Relaxed structures: Fm-3m Al(110) on Pnma SnSe(100)

10 cells of Al(110) on 6 of SnSe(100), with [3-3-2] along [021]; the film is strained by +1.3% and +0.3% in the plane and −0.4% along its normal. The learned potential PET-MAD placed the film on the substrate, for up to three pairs of terminations. DFT then relaxed up to 6 Å on each side of the interface, with the rest of the substrate held and the rest of the film rigid, and the same atoms of each slab alone.

The interface (Al90Se48Sn48), relaxed in r2SCAN+rVV10:
186
Lattice="8.2244 4.6081 0 -8.2244 9.2161 0 0 0 48" pbc="T T F"
Sn -1.044 4.126 7.07
Sn 3.068 4.126 7.07
Sn 7.18 4.126 7.07
Sn -5.156 8.734 7.07
Sn -1.044 8.734 7.07
Sn 3.068 8.734 7.07
Se 1.012 2.27 7.375
Se -3.1 6.878 7.375
Se 1.012 6.878 7.375
Se 5.124 6.878 7.375
Se -3.1 11.486 7.375
Se 1.012 11.486 7.375
Se -1.045 4.575 9.772
Se 3.067 4.575 9.772
Se 7.179 4.575 9.772
Se -5.158 9.184 9.772
Se -1.046 9.184 9.772
Se 3.067 9.184 9.772
Sn 1.01 1.81 10.074
Sn -3.103 6.418 10.074
Sn 1.01 6.418 10.074
Sn 5.122 6.418 10.074
Sn -3.103 11.026 10.074
Sn 1.01 11.026 10.074
Sn -1.028 2.869 12.834
Sn 3.084 2.869 12.834
Sn -5.14 7.477 12.834
Sn -1.028 7.477 12.834
Sn 3.084 7.477 12.834
Sn -1.028 12.085 12.834
Se -3.084 4.697 13.169
Se 1.028 4.697 13.169
Se 5.14 4.697 13.169
Se -7.196 9.305 13.169
Se -3.084 9.305 13.169
Se 1.028 9.305 13.169
Se -1.028 2.393 15.559
Se 3.084 2.393 15.559
Se -5.14 7.001 15.559
Se -1.028 7.001 15.559
Se 3.084 7.001 15.559
Se -1.028 11.609 15.559
Sn -3.084 5.173 15.894
Sn 1.028 5.173 15.894
Sn 5.14 5.173 15.894
Sn -7.196 9.781 15.894
Sn -3.084 9.781 15.894
Sn 1.028 9.781 15.894
Sn -1.028 4.043 18.577
Sn 3.084 4.043 18.577
Sn 7.196 4.043 18.577
Sn -5.14 8.651 18.577
Sn -1.028 8.651 18.577
Sn 3.084 8.651 18.577
Se 1.028 2.216 18.912
Se -3.084 6.824 18.912
Se 1.028 6.824 18.912
Se 5.14 6.824 18.912
Se -3.084 11.432 18.912
Se 1.028 11.432 18.912
Se -1.028 4.519 21.302
Se 3.084 4.519 21.302
Se 7.196 4.519 21.302
Se -5.14 9.128 21.302
Se -1.028 9.128 21.302
Se 3.084 9.128 21.302
Sn 1.028 1.739 21.637
Sn -3.084 6.347 21.637
Sn 1.028 6.347 21.637
Sn 5.14 6.347 21.637
Sn -3.084 10.956 21.637
Sn 1.028 10.956 21.637
Sn -5.27 7.442 24.241
Sn -0.982 7.441 24.221
Sn 3.226 2.967 24.307
Sn -0.877 2.982 24.376
Sn 3.252 7.479 24.401
Sn -1.193 12.115 24.379
Se -3.125 9.165 24.508
Se -2.962 4.818 24.602
Se 1.216 4.839 24.607
Se -7.306 9.254 24.58
Se 1.072 9.275 24.554
Se 5.171 4.76 24.917
Se 3.068 2.207 27.005
Se -0.741 2.813 27.141
Se -5.278 6.928 27.179
Se -0.86 7.048 27.178
Se 3.222 7.474 27.235
Sn 0.98 9.383 27.243
Sn -3.19 9.483 27.202
Se -1.144 11.288 27.188
Sn 0.906 0.559 27.311
Sn 1.053 4.928 27.348
Sn -3.252 5.016 27.297
Sn 5.196 4.758 28.298
Al 2.676 4.655 29.841
Al -0.65 7.048 29.805
Al -5.506 7.078 29.797
Al 4.28 7.067 29.764
Al -2.181 11.638 29.762
Al -2.277 4.707 29.947
Al 7.64 4.819 29.888
Al 1.032 2.447 29.971
Al -3.845 9.381 29.967
Al 1.045 9.355 29.996
Al 1.859 6.997 31.135
Al 0.237 11.708 31.143
Al -1.448 2.447 31.227
Al 3.532 2.433 31.226
Al 0.187 4.755 31.186
Al -3.069 7.045 31.19
Al -6.322 9.353 31.199
Al -1.403 9.351 31.203
Al 3.492 9.364 31.192
Al 5.155 4.74 31.269
Al 2.674 4.728 32.631
Al 7.63 4.764 32.644
Al -0.604 7.042 32.642
Al 4.321 7.046 32.617
Al -5.53 7.058 32.644
Al -2.235 11.663 32.615
Al 1.045 2.443 32.672
Al -2.258 4.743 32.672
Al -3.876 9.363 32.678
Al 1.048 9.355 32.672
Al 3.515 2.436 34.033
Al -1.425 2.45 34.032
Al 0.225 4.745 34.035
Al 1.873 7.036 34
Al -3.064 7.054 34.028
Al 3.512 9.348 34.025
Al -6.36 9.355 34.036
Al -1.423 9.362 34.024
Al 0.217 11.672 34.003
Al 5.155 4.747 34.058
Al 1.046 2.444 35.433
Al -2.244 4.748 35.433
Al 2.69 4.748 35.433
Al 7.625 4.748 35.433
Al -5.534 7.052 35.433
Al -0.599 7.052 35.433
Al 4.335 7.052 35.433
Al -3.889 9.356 35.433
Al 1.046 9.356 35.433
Al -2.244 11.66 35.433
Al -1.422 2.443 36.863
Al 3.512 2.443 36.863
Al 0.223 4.747 36.863
Al 5.157 4.747 36.863
Al -3.067 7.051 36.863
Al 1.868 7.051 36.863
Al -6.357 9.355 36.863
Al -1.422 9.355 36.863
Al 3.512 9.355 36.863
Al 0.223 11.659 36.863
Al 1.046 2.443 38.223
Al -2.243 4.747 38.223
Al 2.691 4.747 38.223
Al 7.626 4.747 38.223
Al -5.533 7.051 38.223
Al -0.599 7.051 38.223
Al 4.336 7.051 38.223
Al -3.888 9.355 38.223
Al 1.046 9.355 38.223
Al -2.243 11.659 38.223
Al -1.427 2.435 39.689
Al 3.508 2.435 39.689
Al 0.218 4.739 39.689
Al 5.153 4.739 39.689
Al -3.072 7.043 39.689
Al 1.863 7.043 39.689
Al -6.361 9.347 39.689
Al -1.427 9.347 39.689
Al 3.508 9.347 39.689
Al 0.218 11.652 39.689
Al 1.04 2.435 40.985
Al -2.25 4.739 40.985
Al 2.685 4.739 40.985
Al 7.62 4.739 40.985
Al -5.539 7.043 40.985
Al -0.605 7.043 40.985
Al 4.33 7.043 40.985
Al -3.894 9.347 40.985
Al 1.04 9.347 40.985
Al -2.25 11.651 40.985

The strained slab of Fm-3m Al(110) alone (Al90), relaxed in r2SCAN+rVV10:
90
Lattice="8.2244 4.6081 0 -8.2244 9.2161 0 0 0 25.6" pbc="T T F"
Al 1.047 2.436 7.218
Al -2.243 4.74 7.217
Al 2.692 4.74 7.218
Al 7.627 4.74 7.218
Al -5.532 7.044 7.218
Al -0.598 7.044 7.218
Al 4.337 7.044 7.217
Al -3.887 9.348 7.218
Al 1.047 9.348 7.218
Al -2.243 11.652 7.218
Al -1.42 2.437 8.544
Al 3.515 2.437 8.544
Al 0.225 4.741 8.544
Al 5.16 4.741 8.544
Al -3.065 7.045 8.544
Al 1.87 7.045 8.544
Al -6.354 9.349 8.544
Al -1.42 9.349 8.544
Al 3.515 9.349 8.544
Al 0.225 11.653 8.544
Al 1.047 2.437 9.981
Al -2.242 4.741 9.981
Al 2.692 4.741 9.981
Al 7.627 4.741 9.981
Al -5.532 7.045 9.981
Al -0.598 7.045 9.981
Al 4.337 7.045 9.981
Al -3.887 9.349 9.981
Al 1.047 9.349 9.981
Al -2.242 11.653 9.981
Al -1.419 2.438 11.372
Al 3.516 2.438 11.372
Al 0.226 4.742 11.372
Al 5.161 4.742 11.372
Al -3.063 7.046 11.372
Al 1.871 7.046 11.372
Al -6.353 9.35 11.372
Al -1.419 9.35 11.372
Al 3.516 9.35 11.372
Al 0.226 11.654 11.372
Al 1.05 2.44 12.794
Al -2.24 4.744 12.794
Al 2.695 4.744 12.794
Al 7.629 4.744 12.794
Al -5.529 7.048 12.794
Al -0.595 7.048 12.794
Al 4.34 7.048 12.794
Al -3.885 9.352 12.794
Al 1.05 9.352 12.794
Al -2.24 11.656 12.794
Al -1.418 2.439 14.223
Al 3.517 2.439 14.223
Al 0.227 4.743 14.223
Al 5.162 4.743 14.223
Al -3.063 7.047 14.223
Al 1.872 7.047 14.223
Al -6.352 9.351 14.223
Al -1.418 9.351 14.223
Al 3.517 9.351 14.223
Al 0.227 11.655 14.223
Al 1.051 2.439 15.583
Al -2.239 4.743 15.583
Al 2.696 4.743 15.583
Al 7.63 4.743 15.583
Al -5.529 7.047 15.583
Al -0.594 7.047 15.583
Al 4.34 7.047 15.583
Al -3.884 9.351 15.583
Al 1.051 9.351 15.583
Al -2.239 11.655 15.583
Al -1.422 2.432 17.05
Al 3.512 2.432 17.05
Al 0.222 4.736 17.05
Al 5.157 4.736 17.05
Al -3.067 7.04 17.05
Al 1.867 7.04 17.05
Al -6.357 9.344 17.05
Al -1.422 9.344 17.05
Al 3.512 9.344 17.05
Al 0.222 11.648 17.05
Al 1.044 2.431 18.345
Al -2.245 4.736 18.345
Al 2.689 4.736 18.345
Al 7.624 4.736 18.345
Al -5.535 7.039 18.345
Al -0.6 7.039 18.345
Al 4.334 7.04 18.345
Al -3.89 9.344 18.345
Al 1.044 9.344 18.345
Al -2.245 11.648 18.345
